Relaxed structures from a DFT study of these cases:
- the reaction Zn(PMe3)* + PMe3(g) → Zn(PMe3)2* at a top Zn atom (originally bonded to 4 F and 1 O) on fluorinated wurtzite ZnO(10-10), with 11.9 F per nm²
- a top Zn atom (originally bonded to 4 F and 1 O) carrying 2 PMe3 on fluorinated wurtzite ZnO(10-10), with 11.9 F per nm²
- a top Zn atom (originally bonded to 4 F and 1 O) carrying 1 PMe3 on fluorinated wurtzite ZnO(10-10), with 11.9 F per nm²
- the reaction Zn* + 2 F* + 2 PMe3(g) → Zn vacancy + ZnF2(PMe3)2(g) at a top Zn atom (originally bonded to 4 F and 1 O) on fluorinated wurtzite ZnO(10-10), with 11.9 F per nm²
- the reaction Zn* + 2 F* → Zn vacancy + ZnF2(g) at a top Zn atom (originally bonded to 4 F and 1 O) on fluorinated wurtzite ZnO(10-10), with 11.9 F per nm²
- the reaction Zn(PMe3)2* + 2 F* → Zn vacancy + ZnF2(PMe3)2(g) at a top Zn atom (originally bonded to 4 F and 1 O) on fluorinated wurtzite ZnO(10-10), with 11.9 F per nm²

They can include metastable forms and reference structures, such as a clean host or a free molecule. Learned potentials proposed many of the starting structures, and made any amorphous part.

A slab (C6F32H18O48P2Zn64), relaxed in r2SCAN+rVV10 with the first 72 atoms held:
170
Lattice="12.232 0 0 -5.4269 10.9622 0 0 0 32.5" pbc="T T F"
F 7.604 2.604 6
F 3.189 5.344 6
F -1.225 8.085 6
F 6.592 10.825 6
F 5.708 0.108 6.566
F 1.293 2.848 6.566
F 9.11 5.589 6.566
F 4.696 8.329 6.566
Zn 0.763 1.065 7.164
Zn 8.58 3.806 7.164
Zn 4.166 6.546 7.164
Zn -0.249 9.287 7.164
Zn 6.806 1.475 7.353
Zn 2.391 4.216 7.353
Zn -2.023 6.957 7.353
Zn 5.794 9.697 7.353
O 2.419 0.333 7.753
O 10.237 3.073 7.753
O 5.822 5.814 7.753
O 1.407 8.554 7.753
F 8.484 0.379 7.923
F 4.069 3.119 7.923
F -0.345 5.86 7.923
F 7.472 8.6 7.923
O 11.643 0.29 8.563
Zn 10.093 1.431 8.645
O 7.228 3.031 8.563
Zn 5.678 4.171 8.645
O 2.813 5.771 8.563
Zn 1.264 6.912 8.645
O -1.601 8.512 8.563
Zn -3.151 9.652 8.645
Zn 3.641 1.34 8.679
Zn -0.774 4.081 8.679
Zn 7.043 6.822 8.679
Zn 2.629 9.562 8.679
F 5.519 0.695 8.988
F 1.105 3.436 8.988
F 8.922 6.176 8.988
F 4.507 8.917 8.988
Zn 12.2 0.006 10.413
Zn 7.785 2.747 10.413
Zn 3.371 5.487 10.413
Zn -1.044 8.228 10.413
O 9.46 1.704 10.505
O 5.045 4.444 10.505
O 0.63 7.185 10.505
O -3.784 9.925 10.505
O 3.331 1.725 10.573
O -1.083 4.466 10.573
O 6.734 7.206 10.573
O 2.319 9.947 10.573
Zn 6.114 0.017 10.766
Zn 1.699 2.757 10.766
Zn -2.716 5.498 10.766
Zn 5.102 8.238 10.766
Zn 9.171 0.023 11.44
Zn 10.832 2.724 11.447
Zn 4.756 2.763 11.44
Zn 0.342 5.504 11.44
Zn 6.417 5.465 11.447
Zn -4.073 8.244 11.44
Zn 2.002 8.205 11.447
Zn -2.412 10.946 11.447
O 0.27 1.677 11.48
O 6.446 1.766 11.519
O 8.087 4.417 11.48
O 2.031 4.507 11.519
O -2.384 7.247 11.519
O 3.673 7.158 11.48
O -0.742 9.898 11.48
O 5.433 9.988 11.519
O 2.461 0.306 13.325
O 8.657 0.379 13.306
O 10.306 3.032 13.325
O 4.239 3.117 13.311
Zn 8.635 4.072 13.347
O 5.894 5.797 13.331
O -0.164 5.853 13.341
Zn 4.199 6.815 13.35
O 1.475 8.534 13.307
O 7.636 8.61 13.306
Zn -0.215 9.537 13.349
Zn 0.788 1.353 13.355
Zn 6.983 1.398 13.377
Zn 2.567 4.153 13.374
Zn -1.833 6.896 13.379
Zn 5.96 9.639 13.38
Zn 3.918 1.357 14.036
Zn 7.351 6.848 14.046
Zn -0.519 4.117 14.114
Zn 2.874 9.606 14.081
O 5.554 0.327 14.219
O 8.983 5.813 14.247
O 4.522 8.569 14.229
O 11.65 0.358 14.323
O 1.148 3.097 14.253
O 7.281 3.07 14.324
O -1.59 8.569 14.337
Zn 9.961 1.39 14.409
Zn 5.608 4.107 14.359
O 2.859 5.805 14.353
Zn 1.188 6.869 14.414
Zn -3.257 9.605 14.392
F 6.752 7.531 15.823
F 3.291 1.809 15.862
F -1.272 4.34 15.923
F 2.304 10.332 15.856
Zn 1.454 2.763 16.142
Zn 9.307 5.417 16.146
Zn 4.846 8.17 16.101
Zn 0.399 10.921 16.126
Zn 0.041 0.123 16.17
Zn 7.827 2.824 16.21
O 5.095 4.393 16.196
Zn 3.5 5.518 16.19
O 0.769 7.441 16.166
Zn -0.896 8.299 16.185
O -3.84 9.927 16.236
O 9.377 1.653 16.258
F 6.207 1.761 16.889
F -2.553 7.239 16.889
F 5.288 9.953 16.875
O 0.205 1.764 17.07
F 2.469 4.077 17.146
O 8.046 4.465 17.116
O -0.842 9.962 17.097
O 3.788 7.103 17.154
Zn 4.474 2.898 17.388
Zn 7.992 8.356 17.391
Zn 9.031 0.073 17.459
Zn 10.721 2.516 17.506
Zn 2.041 7.8 17.547
Zn -2.506 10.748 17.545
Zn 6.348 5.21 17.571
F 3.464 1.507 18.346
F 6.919 6.986 18.254
F 2.593 9.596 18.267
F -1.17 4.125 18.554
F 9.893 1.199 18.793
F 5.337 4.018 18.778
F -3.471 9.509 18.795
F 1.316 6.537 18.9
H -0.931 8.569 19.033
H 1.09 1.78 19.118
H 9.06 6.301 19.164
Zn 0.089 5.21 19.599
H 3.422 3.769 19.853
C -0.873 8.457 20.117
C 0.842 1.859 20.178
C -3.069 6.53 20.224
H -0.228 1.66 20.278
H 0.159 8.65 20.414
H -3.664 7.414 20.457
P -1.324 6.78 20.618
H -1.547 9.188 20.567
H 1.414 1.121 20.744
P 1.201 3.527 20.766
H 8.788 5.667 20.776
C 2.995 3.711 20.852
H 3.447 2.869 21.379
H 3.237 4.642 21.366
C -1.276 6.854 22.439
C 0.671 3.494 22.511
H -0.403 3.311 22.561
H -0.261 7.075 22.772
H -1.945 7.638 22.8
H -1.585 5.899 22.862
H 1.189 2.696 23.048
H 0.891 4.447 22.992

A slab (C6F32H18O48P2Zn64), relaxed in r2SCAN+rVV10 with the first 72 atoms held:
170
Lattice="12.232 0 0 -5.4269 10.9622 0 0 0 32.5" pbc="T T F"
F 7.604 2.604 6
F 3.189 5.344 6
F -1.225 8.085 6
F 6.592 10.825 6
F 5.708 0.108 6.566
F 1.293 2.848 6.566
F 9.11 5.589 6.566
F 4.696 8.329 6.566
Zn 0.763 1.065 7.164
Zn 8.58 3.806 7.164
Zn 4.166 6.546 7.164
Zn -0.249 9.287 7.164
Zn 6.806 1.475 7.353
Zn 2.391 4.216 7.353
Zn -2.023 6.957 7.353
Zn 5.794 9.697 7.353
O 2.419 0.333 7.753
O 10.237 3.073 7.753
O 5.822 5.814 7.753
O 1.407 8.554 7.753
F 8.484 0.379 7.923
F 4.069 3.119 7.923
F -0.345 5.86 7.923
F 7.472 8.6 7.923
O 11.643 0.29 8.563
Zn 10.093 1.431 8.645
O 7.228 3.031 8.563
Zn 5.678 4.171 8.645
O 2.813 5.771 8.563
Zn 1.264 6.912 8.645
O -1.601 8.512 8.563
Zn -3.151 9.652 8.645
Zn 3.641 1.34 8.679
Zn -0.774 4.081 8.679
Zn 7.043 6.822 8.679
Zn 2.629 9.562 8.679
F 5.519 0.695 8.988
F 1.105 3.436 8.988
F 8.922 6.176 8.988
F 4.507 8.917 8.988
Zn 12.2 0.006 10.413
Zn 7.785 2.747 10.413
Zn 3.371 5.487 10.413
Zn -1.044 8.228 10.413
O 9.46 1.704 10.505
O 5.045 4.444 10.505
O 0.63 7.185 10.505
O -3.784 9.925 10.505
O 3.331 1.725 10.573
O -1.083 4.466 10.573
O 6.734 7.206 10.573
O 2.319 9.947 10.573
Zn 6.114 0.017 10.766
Zn 1.699 2.757 10.766
Zn -2.716 5.498 10.766
Zn 5.102 8.238 10.766
Zn 9.171 0.023 11.44
Zn 10.832 2.724 11.447
Zn 4.756 2.763 11.44
Zn 0.342 5.504 11.44
Zn 6.417 5.465 11.447
Zn -4.073 8.244 11.44
Zn 2.002 8.205 11.447
Zn -2.412 10.946 11.447
O 0.27 1.677 11.48
O 6.446 1.766 11.519
O 8.087 4.417 11.48
O 2.031 4.507 11.519
O -2.384 7.247 11.519
O 3.673 7.158 11.48
O -0.742 9.898 11.48
O 5.433 9.988 11.519
O 2.46 0.308 13.32
O 8.655 0.38 13.304
O 10.304 3.034 13.321
O 4.239 3.115 13.312
Zn 8.636 4.078 13.349
O 5.897 5.798 13.332
O -0.164 5.853 13.34
O 1.473 8.532 13.307
O 7.632 8.611 13.304
Zn 0.788 1.355 13.356
Zn 6.98 1.399 13.376
Zn 2.567 4.15 13.376
Zn 4.203 6.818 13.35
Zn -1.837 6.892 13.379
Zn -0.218 9.537 13.351
Zn 5.961 9.646 13.384
Zn 3.916 1.357 14.042
Zn -0.521 4.117 14.109
Zn 7.35 6.85 14.05
Zn 2.872 9.606 14.076
O 5.553 0.326 14.219
O 4.523 8.574 14.23
O 11.654 0.364 14.336
O 1.143 3.098 14.258
O 7.28 3.072 14.318
O 8.981 5.814 14.259
O -1.596 8.565 14.332
Zn 9.961 1.39 14.403
Zn 5.606 4.109 14.359
O 2.869 5.802 14.352
Zn 1.198 6.862 14.408
Zn -3.26 9.608 14.385
F 6.744 7.548 15.823
F 3.258 1.793 15.856
F -1.289 4.32 15.917
F 2.31 10.325 15.855
Zn 1.441 2.766 16.149
Zn 4.835 8.187 16.106
Zn 0.406 10.918 16.126
Zn 0.035 0.154 16.193
Zn 7.828 2.823 16.199
O 5.103 4.395 16.2
Zn 9.299 5.42 16.165
Zn 3.508 5.523 16.196
O 0.772 7.401 16.169
Zn -0.889 8.264 16.17
O -3.85 9.943 16.221
O 9.384 1.656 16.251
F 6.225 1.756 16.878
F -2.555 7.238 16.902
F 5.29 9.965 16.891
O 0.203 1.784 17.122
F 2.483 4.072 17.132
O 8.043 4.451 17.123
O -0.827 9.926 17.072
O 3.775 7.116 17.154
Zn 4.492 2.909 17.395
Zn 7.987 8.368 17.371
Zn 9.033 0.093 17.464
Zn 10.71 2.563 17.489
Zn -2.487 10.733 17.5
Zn 6.351 5.197 17.594
Zn 2.03 7.813 17.551
F 6.942 6.98 18.248
F 3.625 1.424 18.304
F 2.594 9.617 18.267
F -1.228 4.207 18.527
F 9.871 1.257 18.794
F 5.298 4.048 18.797
F -3.462 9.517 18.77
F 1.249 6.612 18.934
H -0.939 8.859 19.062
H 1.296 2.192 19.154
H 8.78 6.763 19.473
Zn -0.113 5.415 19.603
H 2.688 3.084 19.786
C 1.784 2.546 20.066
C -0.845 8.728 20.141
H 0.211 8.842 20.395
C -3.171 6.952 20.507
H 10.999 2.229 20.585
H -1.439 9.498 20.636
H 2.052 1.689 20.687
P -1.375 7.079 20.652
H -3.666 7.863 20.843
P 0.672 3.663 20.93
H 8.722 6.098 21.096
C -0.723 2.632 21.463
H -1.44 3.226 22.033
H -0.369 1.805 22.081
H 2.435 4.697 22.203
C 1.552 4.11 22.459
C -1.084 7.087 22.454
H -0.02 7.218 22.653
H -1.412 6.143 22.892
H -1.635 7.904 22.923
H 1.866 3.212 22.994
H 0.911 4.707 23.107

A slab (C6F32H18O48P2Zn64), relaxed in r2SCAN+rVV10 with the first 72 atoms held:
170
Lattice="12.232 0 0 -5.4269 10.9622 0 0 0 32.5" pbc="T T F"
F 7.604 2.604 6
F 3.189 5.344 6
F -1.225 8.085 6
F 6.592 10.825 6
F 5.708 0.108 6.566
F 1.293 2.848 6.566
F 9.11 5.589 6.566
F 4.696 8.329 6.566
Zn 0.763 1.065 7.164
Zn 8.58 3.806 7.164
Zn 4.166 6.546 7.164
Zn -0.249 9.287 7.164
Zn 6.806 1.475 7.353
Zn 2.391 4.216 7.353
Zn -2.023 6.957 7.353
Zn 5.794 9.697 7.353
O 2.419 0.333 7.753
O 10.237 3.073 7.753
O 5.822 5.814 7.753
O 1.407 8.554 7.753
F 8.484 0.379 7.923
F 4.069 3.119 7.923
F -0.345 5.86 7.923
F 7.472 8.6 7.923
O 11.643 0.29 8.563
Zn 10.093 1.431 8.645
O 7.228 3.031 8.563
Zn 5.678 4.171 8.645
O 2.813 5.771 8.563
Zn 1.264 6.912 8.645
O -1.601 8.512 8.563
Zn -3.151 9.652 8.645
Zn 3.641 1.34 8.679
Zn -0.774 4.081 8.679
Zn 7.043 6.822 8.679
Zn 2.629 9.562 8.679
F 5.519 0.695 8.988
F 1.105 3.436 8.988
F 8.922 6.176 8.988
F 4.507 8.917 8.988
Zn 12.2 0.006 10.413
Zn 7.785 2.747 10.413
Zn 3.371 5.487 10.413
Zn -1.044 8.228 10.413
O 9.46 1.704 10.505
O 5.045 4.444 10.505
O 0.63 7.185 10.505
O -3.784 9.925 10.505
O 3.331 1.725 10.573
O -1.083 4.466 10.573
O 6.734 7.206 10.573
O 2.319 9.947 10.573
Zn 6.114 0.017 10.766
Zn 1.699 2.757 10.766
Zn -2.716 5.498 10.766
Zn 5.102 8.238 10.766
Zn 9.171 0.023 11.44
Zn 10.832 2.724 11.447
Zn 4.756 2.763 11.44
Zn 0.342 5.504 11.44
Zn 6.417 5.465 11.447
Zn -4.073 8.244 11.44
Zn 2.002 8.205 11.447
Zn -2.412 10.946 11.447
O 0.27 1.677 11.48
O 6.446 1.766 11.519
O 8.087 4.417 11.48
O 2.031 4.507 11.519
O -2.384 7.247 11.519
O 3.673 7.158 11.48
O -0.742 9.898 11.48
O 5.433 9.988 11.519
O 2.461 0.31 13.319
O 8.654 0.378 13.305
O 10.306 3.033 13.325
O 4.241 3.12 13.312
Zn 8.635 4.073 13.348
O 5.894 5.799 13.332
O -0.164 5.852 13.342
Zn 4.199 6.816 13.35
O 1.477 8.532 13.306
O 7.629 8.602 13.307
Zn -0.211 9.537 13.348
Zn 0.787 1.356 13.356
Zn 6.98 1.397 13.377
Zn 2.568 4.155 13.375
Zn -1.835 6.895 13.382
Zn 5.956 9.634 13.382
Zn 3.919 1.357 14.033
Zn -0.52 4.117 14.118
Zn 7.345 6.849 14.067
Zn 2.87 9.607 14.084
O 5.553 0.326 14.223
O 8.979 5.812 14.247
O 4.518 8.568 14.237
O 11.648 0.357 14.316
O 1.148 3.099 14.251
O 7.28 3.069 14.322
O -1.582 8.569 14.331
Zn 9.962 1.387 14.403
Zn 5.61 4.11 14.359
O 2.86 5.807 14.357
Zn 1.186 6.87 14.416
Zn -3.25 9.599 14.372
F 3.294 1.82 15.856
F -1.268 4.334 15.933
F 6.719 7.505 15.854
F 2.295 10.33 15.859
Zn 1.457 2.77 16.141
Zn 9.311 5.419 16.15
Zn 4.813 8.168 16.112
Zn 0.388 10.917 16.132
Zn 0.041 0.117 16.161
Zn 7.836 2.809 16.2
O 5.111 4.414 16.201
Zn 3.508 5.525 16.192
O 0.764 7.444 16.166
Zn -0.9 8.306 16.195
O -3.837 9.927 16.2
O 9.384 1.638 16.255
F -2.579 7.263 16.826
F 6.209 1.761 16.882
F 5.292 9.945 16.877
O 0.213 1.757 17.061
F 2.462 4.092 17.146
O 8.072 4.438 17.117
O -0.854 9.965 17.113
O 3.765 7.102 17.181
Zn 4.495 2.917 17.379
Zn 7.988 8.384 17.385
Zn 9.03 0.063 17.459
Zn 10.726 2.501 17.5
Zn -2.514 10.778 17.521
Zn 6.391 5.212 17.577
Zn 2.012 7.792 17.569
F 3.485 1.534 18.332
F 7.041 6.955 18.292
F 2.592 9.591 18.268
F -1.125 4.084 18.579
F 9.892 1.191 18.792
F 5.366 4.029 18.778
F -3.603 9.663 18.76
F 1.176 6.595 18.945
H 1.138 1.614 19.072
H -2.892 6.81 19.329
H -1.589 8.016 19.261
Zn 0.215 5.055 19.618
H 3.615 3.533 19.94
C -2.228 7.436 19.929
C 0.918 1.69 20.137
H -0.156 1.527 20.255
H -2.831 8.123 20.523
H 1.474 0.927 20.685
P 1.333 3.342 20.73
C 3.126 3.464 20.909
P -1.208 6.372 20.965
H 3.516 2.594 21.441
H 0.391 8.1 21.402
H 3.365 4.373 21.464
H 9.227 4.858 21.47
C -0.291 7.526 22.03
C -2.406 5.552 22.061
H -0.338 3.157 22.468
C 0.74 3.325 22.456
H -3.068 6.288 22.522
H -0.971 8.208 22.544
H -1.892 4.995 22.843
H 0.297 6.98 22.768
H 0.957 4.276 22.945
H 1.226 2.521 23.012

A slab (C6F32H18O48P2Zn64), relaxed in r2SCAN+rVV10 with the first 72 atoms held:
170
Lattice="12.232 0 0 -5.4269 10.9622 0 0 0 32.5" pbc="T T F"
F 7.604 2.604 6
F 3.189 5.344 6
F -1.225 8.085 6
F 6.592 10.825 6
F 5.708 0.108 6.566
F 1.293 2.848 6.566
F 9.11 5.589 6.566
F 4.696 8.329 6.566
Zn 0.763 1.065 7.164
Zn 8.58 3.806 7.164
Zn 4.166 6.546 7.164
Zn -0.249 9.287 7.164
Zn 6.806 1.475 7.353
Zn 2.391 4.216 7.353
Zn -2.023 6.957 7.353
Zn 5.794 9.697 7.353
O 2.419 0.333 7.753
O 10.237 3.073 7.753
O 5.822 5.814 7.753
O 1.407 8.554 7.753
F 8.484 0.379 7.923
F 4.069 3.119 7.923
F -0.345 5.86 7.923
F 7.472 8.6 7.923
O 11.643 0.29 8.563
Zn 10.093 1.431 8.645
O 7.228 3.031 8.563
Zn 5.678 4.171 8.645
O 2.813 5.771 8.563
Zn 1.264 6.912 8.645
O -1.601 8.512 8.563
Zn -3.151 9.652 8.645
Zn 3.641 1.34 8.679
Zn -0.774 4.081 8.679
Zn 7.043 6.822 8.679
Zn 2.629 9.562 8.679
F 5.519 0.695 8.988
F 1.105 3.436 8.988
F 8.922 6.176 8.988
F 4.507 8.917 8.988
Zn 12.2 0.006 10.413
Zn 7.785 2.747 10.413
Zn 3.371 5.487 10.413
Zn -1.044 8.228 10.413
O 9.46 1.704 10.505
O 5.045 4.444 10.505
O 0.63 7.185 10.505
O -3.784 9.925 10.505
O 3.331 1.725 10.573
O -1.083 4.466 10.573
O 6.734 7.206 10.573
O 2.319 9.947 10.573
Zn 6.114 0.017 10.766
Zn 1.699 2.757 10.766
Zn -2.716 5.498 10.766
Zn 5.102 8.238 10.766
Zn 9.171 0.023 11.44
Zn 10.832 2.724 11.447
Zn 4.756 2.763 11.44
Zn 0.342 5.504 11.44
Zn 6.417 5.465 11.447
Zn -4.073 8.244 11.44
Zn 2.002 8.205 11.447
Zn -2.412 10.946 11.447
O 0.27 1.677 11.48
O 6.446 1.766 11.519
O 8.087 4.417 11.48
O 2.031 4.507 11.519
O -2.384 7.247 11.519
O 3.673 7.158 11.48
O -0.742 9.898 11.48
O 5.433 9.988 11.519
O 2.461 0.291 13.318
O 8.658 0.341 13.322
Zn 0.788 1.339 13.347
O 10.292 3.029 13.319
O 4.229 3.11 13.321
O 5.915 5.808 13.342
O -0.188 5.888 13.285
Zn 4.247 6.846 13.343
O 7.62 8.538 13.343
O 1.491 8.583 13.313
Zn -0.212 9.566 13.344
Zn 7.001 1.385 13.357
Zn 8.629 4.111 13.377
Zn 2.584 4.158 13.37
Zn -1.891 6.883 13.395
Zn 5.954 9.61 13.389
Zn 3.916 1.344 14.042
Zn -0.541 4.137 14.025
O 5.559 0.339 14.221
O 1.13 3.111 14.183
Zn 7.41 6.766 14.179
Zn 1.194 6.877 14.199
O 11.675 0.336 14.342
O 7.246 3.068 14.256
O 9.06 5.771 14.347
O 2.839 5.854 14.325
O -1.579 8.572 14.32
O 4.513 8.568 14.262
Zn 2.84 9.647 14.282
Zn 9.979 1.37 14.382
Zn 5.611 4.123 14.355
Zn -3.281 9.591 14.362
F 3.146 1.749 15.839
F -0.87 4.654 15.86
F 6.617 7.358 15.924
F 0.676 7.446 16.036
Zn 1.273 2.855 16.079
Zn 7.805 2.891 16.148
Zn 4.83 8.231 16.136
O 2.314 10.014 16.125
Zn 0.59 10.927 16.105
Zn 0.102 0.124 16.195
O 9.339 1.724 16.188
O 4.983 4.44 16.172
Zn 3.433 5.62 16.162
Zn -1.068 8.417 16.188
O -3.773 9.921 16.236
Zn 9.557 5.277 16.433
O 7.813 4.657 16.741
F 6.146 1.854 16.826
F -2.491 7.247 16.926
F 5.361 9.958 16.898
F 2.394 4.14 17.003
O 0.17 1.781 17.091
Zn 4.352 2.918 17.116
O -0.736 10.018 17.078
O 3.612 7.225 17.176
Zn 8.995 0.133 17.341
Zn 2.038 8.539 17.405
Zn 10.695 2.483 17.55
Zn 6.338 5.484 17.467
Zn -4.096 8.443 17.48
Zn -2.382 10.843 17.552
F -2.028 4.223 18.072
F 3.591 1.651 18.314
F 7.087 7.163 18.383
F 2.929 9.836 18.666
F 9.894 1.177 18.756
H 0.228 4.998 18.847
F 4.987 5.221 18.787
F 1.464 7.453 18.836
F -3.342 9.686 18.809
H 1.051 3.423 18.858
Zn 3.455 6.655 19.122
C 0.73 4.262 19.473
H 5.249 10.137 19.531
H 6.551 8.92 19.701
H 3.4 2.938 20.199
H 0.027 3.9 20.227
C 5.701 9.395 20.187
P 2.173 5.008 20.28
P 4.482 8.139 20.646
C 3.066 3.598 21.001
H 2.792 9.784 20.962
H 6.049 9.892 21.095
H 6.174 6.573 21.318
H 0.837 6.682 21.364
H 3.942 3.948 21.547
C 3.278 9.076 21.632
H 2.417 3.032 21.673
C 1.423 5.835 21.721
C 5.391 7.115 21.85
H 2.522 8.419 22.057
H 0.772 5.142 22.259
H 4.724 6.387 22.313
H 2.194 6.194 22.403
H 3.79 9.612 22.434
H 5.843 7.733 22.628

A slab (C6F32H18O48P2Zn64), relaxed in r2SCAN+rVV10 with the first 72 atoms held:
170
Lattice="12.232 0 0 -5.4269 10.9622 0 0 0 32.5" pbc="T T F"
F 7.604 2.604 6
F 3.189 5.344 6
F -1.225 8.085 6
F 6.592 10.825 6
F 5.708 0.108 6.566
F 1.293 2.848 6.566
F 9.11 5.589 6.566
F 4.696 8.329 6.566
Zn 0.763 1.065 7.164
Zn 8.58 3.806 7.164
Zn 4.166 6.546 7.164
Zn -0.249 9.287 7.164
Zn 6.806 1.475 7.353
Zn 2.391 4.216 7.353
Zn -2.023 6.957 7.353
Zn 5.794 9.697 7.353
O 2.419 0.333 7.753
O 10.237 3.073 7.753
O 5.822 5.814 7.753
O 1.407 8.554 7.753
F 8.484 0.379 7.923
F 4.069 3.119 7.923
F -0.345 5.86 7.923
F 7.472 8.6 7.923
O 11.643 0.29 8.563
Zn 10.093 1.431 8.645
O 7.228 3.031 8.563
Zn 5.678 4.171 8.645
O 2.813 5.771 8.563
Zn 1.264 6.912 8.645
O -1.601 8.512 8.563
Zn -3.151 9.652 8.645
Zn 3.641 1.34 8.679
Zn -0.774 4.081 8.679
Zn 7.043 6.822 8.679
Zn 2.629 9.562 8.679
F 5.519 0.695 8.988
F 1.105 3.436 8.988
F 8.922 6.176 8.988
F 4.507 8.917 8.988
Zn 12.2 0.006 10.413
Zn 7.785 2.747 10.413
Zn 3.371 5.487 10.413
Zn -1.044 8.228 10.413
O 9.46 1.704 10.505
O 5.045 4.444 10.505
O 0.63 7.185 10.505
O -3.784 9.925 10.505
O 3.331 1.725 10.573
O -1.083 4.466 10.573
O 6.734 7.206 10.573
O 2.319 9.947 10.573
Zn 6.114 0.017 10.766
Zn 1.699 2.757 10.766
Zn -2.716 5.498 10.766
Zn 5.102 8.238 10.766
Zn 9.171 0.023 11.44
Zn 10.832 2.724 11.447
Zn 4.756 2.763 11.44
Zn 0.342 5.504 11.44
Zn 6.417 5.465 11.447
Zn -4.073 8.244 11.44
Zn 2.002 8.205 11.447
Zn -2.412 10.946 11.447
O 0.27 1.677 11.48
O 6.446 1.766 11.519
O 8.087 4.417 11.48
O 2.031 4.507 11.519
O -2.384 7.247 11.519
O 3.673 7.158 11.48
O -0.742 9.898 11.48
O 5.433 9.988 11.519
O 2.474 0.302 13.326
O 8.656 0.337 13.323
Zn 0.792 1.337 13.348
O 10.303 3.03 13.325
O 4.234 3.126 13.309
O 5.916 5.822 13.339
O -0.196 5.874 13.281
Zn 4.239 6.844 13.343
O 1.485 8.589 13.313
O 7.624 8.553 13.329
Zn -0.22 9.572 13.347
Zn 6.995 1.377 13.358
Zn 8.632 4.104 13.376
Zn 2.578 4.152 13.368
Zn -1.894 6.871 13.394
Zn 5.943 9.597 13.393
Zn 3.918 1.372 14.061
Zn -0.522 4.123 14.053
O 5.55 0.34 14.23
O 1.143 3.098 14.206
Zn 7.417 6.776 14.15
Zn 1.17 6.882 14.187
O 11.678 0.325 14.335
O 7.246 3.061 14.255
O 9.048 5.767 14.34
O 2.814 5.862 14.31
O -1.583 8.563 14.321
O 4.502 8.557 14.288
Zn 2.834 9.648 14.288
Zn 9.988 1.363 14.371
Zn 5.614 4.125 14.352
Zn -3.281 9.599 14.361
F 3.237 1.859 15.852
F -0.855 4.747 15.851
F 6.716 7.527 15.882
F 0.678 7.456 16.044
Zn 1.383 2.804 16.104
Zn 7.816 2.856 16.139
O 4.981 4.493 16.139
Zn 3.402 5.605 16.132
O 2.285 10.042 16.123
Zn 0.537 10.949 16.123
Zn 0.111 0.111 16.183
O 9.36 1.703 16.184
Zn 4.846 8.193 16.158
Zn -1.103 8.399 16.191
O -3.764 9.912 16.242
Zn 9.567 5.25 16.434
O 7.846 4.611 16.762
F 6.142 1.862 16.851
F -2.536 7.227 16.924
F 5.367 9.937 16.898
O 0.196 1.77 17.075
F 2.401 4.162 17.057
O -0.732 9.973 17.116
O 3.602 7.196 17.195
Zn 9.004 0.112 17.33
Zn 4.419 2.992 17.333
Zn 8.03 8.338 17.413
Zn 1.993 8.557 17.355
Zn 10.718 2.453 17.54
Zn 6.289 5.303 17.485
Zn -2.415 10.748 17.594
F -1.969 4.197 18.073
F 3.506 1.558 18.322
F 6.86 7.038 18.316
F 2.976 9.768 18.647
F 9.91 1.142 18.748
F 5.126 4.298 18.728
F 1.433 7.502 18.847
F -3.405 9.5 18.783
H 1.097 3.375 18.881
H 0.27 4.947 18.877
Zn 3.314 6.781 19.117
C 0.799 4.223 19.496
H 5.292 10.12 19.492
H 6.594 8.901 19.65
C 5.747 9.373 20.14
H 3.444 2.881 20.162
P 2.267 4.98 20.245
H 0.127 3.873 20.283
P 4.528 8.128 20.618
C 3.196 3.59 20.951
H 2.901 9.818 20.999
H 6.103 9.867 21.049
H 6.214 6.523 21.211
H 4.124 3.941 21.399
H 0.948 6.651 21.37
C 3.368 9.077 21.647
H 2.585 3.086 21.705
C 1.559 5.813 21.707
C 5.451 7.065 21.773
H 2.593 8.439 22.068
H 4.788 6.338 22.243
H 0.937 5.115 22.27
H 2.349 6.185 22.36
H 5.934 7.662 22.549
H 3.909 9.577 22.453
